Relaxed surfaces of CoGa (Pm-3m)

Miller indices refer to the conventional cell with roughly a = 2.8 Å. A slab's termination, or an adsorbate's site, needn't be the most stable one. Unless it was free, the lattice is the bulk crystal's, which may come from another functional.

A (110) slab with CO2H added as an adsorbate (CCo20Ga20HO2, net moment 0.7 μB), relaxed in RPBE with the first 24 atoms held:
44
Lattice="4.1395 5.7574 0 -4.1395 5.7574 0 0 0 22.299" pbc="T T F"
Ga -2.07 4.318 5.586
Ga 2.07 4.318 5.586
Ga -2.07 7.197 5.586
Ga 2.07 7.197 5.586
Co 0 0 5.852
Co 0 2.879 5.852
Co 0 5.757 5.852
Co 0 8.636 5.852
Ga 0 1.439 7.825
Ga 0 4.318 7.825
Ga 0 7.197 7.825
Ga 0 10.076 7.825
Co -2.07 2.879 7.874
Co 2.07 2.879 7.874
Co -2.07 5.757 7.874
Co 2.07 5.757 7.874
Co 0 0 9.899
Co 0 2.879 9.899
Ga -2.07 4.318 9.899
Ga 2.07 4.318 9.899
Co 0 5.757 9.899
Ga -2.07 7.197 9.899
Ga 2.07 7.197 9.899
Co 0 8.636 9.899
Co -2.06 2.885 11.937
Co 2.06 2.885 11.937
Co -2.08 5.748 11.925
Co 2.08 5.748 11.925
Ga 0 7.198 11.944
Ga 0 1.445 11.987
Ga 0 4.293 11.979
Ga 0 10.102 11.98
Co 0 5.707 13.908
Co 0 8.678 13.903
Co 0 0.146 14.102
Co 0 2.825 14.054
Ga -1.951 7.185 14.082
Ga 1.951 7.185 14.082
Ga -2.088 4.322 14.194
Ga 2.088 4.322 14.194
C 0 0.914 15.841
O 0 2.176 16.001
H 0 10.774 16.737
O 0 0.202 16.993

A (110) slab with CO2H added as an adsorbate (CCo20Ga20HO2, net moment 0.4 μB), relaxed in RPBE with the first 24 atoms held:
44
Lattice="4.1395 5.7574 0 -4.1395 5.7574 0 0 0 22.299" pbc="T T F"
Ga -2.07 4.318 5.586
Ga 2.07 4.318 5.586
Ga -2.07 7.197 5.586
Ga 2.07 7.197 5.586
Co 0 0 5.852
Co 0 2.879 5.852
Co 0 5.757 5.852
Co 0 8.636 5.852
Ga 0 1.439 7.825
Ga 0 4.318 7.825
Ga 0 7.197 7.825
Ga 0 10.076 7.825
Co -2.07 2.879 7.874
Co 2.07 2.879 7.874
Co -2.07 5.757 7.874
Co 2.07 5.757 7.874
Co 0 0 9.899
Co 0 2.879 9.899
Ga -2.07 4.318 9.899
Ga 2.07 4.318 9.899
Co 0 5.757 9.899
Ga -2.07 7.197 9.899
Ga 2.07 7.197 9.899
Co 0 8.636 9.899
Co 2.065 2.88 11.916
Ga -0.002 4.319 11.939
Co -2.096 5.752 11.932
Ga -0.013 7.203 11.948
Co 2.076 8.623 11.943
Ga -0.002 1.423 11.997
Co 2.075 5.772 11.962
Ga -0.002 10.085 11.969
Co 0.04 2.902 13.904
Co 0.014 5.75 13.899
Co 0 8.646 13.902
Ga -2.037 4.311 14.145
Co -4.075 5.773 14.1
Ga 2.082 4.323 14.151
Ga -2.02 7.204 14.178
Ga 1.991 7.232 14.292
C 3.735 6.12 15.917
O 2.764 6.88 16.23
H -3.198 5.018 16.652
O -3.885 5.624 16.99

A (110) slab with CO2H added as an adsorbate (CCo20Ga20HO2), relaxed in RPBE with the first 24 atoms held:
44
Lattice="4.1395 5.7574 0 -4.1395 5.7574 0 0 0 22.299" pbc="T T F"
Ga -2.07 4.318 5.586
Ga 2.07 4.318 5.586
Ga -2.07 7.197 5.586
Ga 2.07 7.197 5.586
Co 0 0 5.852
Co 0 2.879 5.852
Co 0 5.757 5.852
Co 0 8.636 5.852
Ga 0 1.439 7.825
Ga 0 4.318 7.825
Ga 0 7.197 7.825
Ga 0 10.076 7.825
Co -2.07 2.879 7.874
Co 2.07 2.879 7.874
Co -2.07 5.757 7.874
Co 2.07 5.757 7.874
Co 0 0 9.899
Co 0 2.879 9.899
Ga -2.07 4.318 9.899
Ga 2.07 4.318 9.899
Co 0 5.757 9.899
Ga -2.07 7.197 9.899
Ga 2.07 7.197 9.899
Co 0 8.636 9.899
Co -2.054 2.884 11.925
Co 2.054 2.884 11.925
Co -2.086 5.752 11.925
Co 2.086 5.752 11.925
Ga 0 7.197 11.933
Ga 0 1.439 12.01
Ga 0 4.293 11.984
Ga 0 10.101 11.985
Co 0 5.746 13.883
Co 0 8.648 13.883
Co 0 0.059 14.072
Co 0 2.82 14.072
Ga -1.976 7.197 14.095
Ga 1.976 7.197 14.096
Ga -2.07 4.318 14.151
Ga 2.07 4.318 14.151
O 0.001 0.294 16.077
O 0 2.585 16.077
C 0.001 1.439 16.631
H 0.001 1.439 17.738
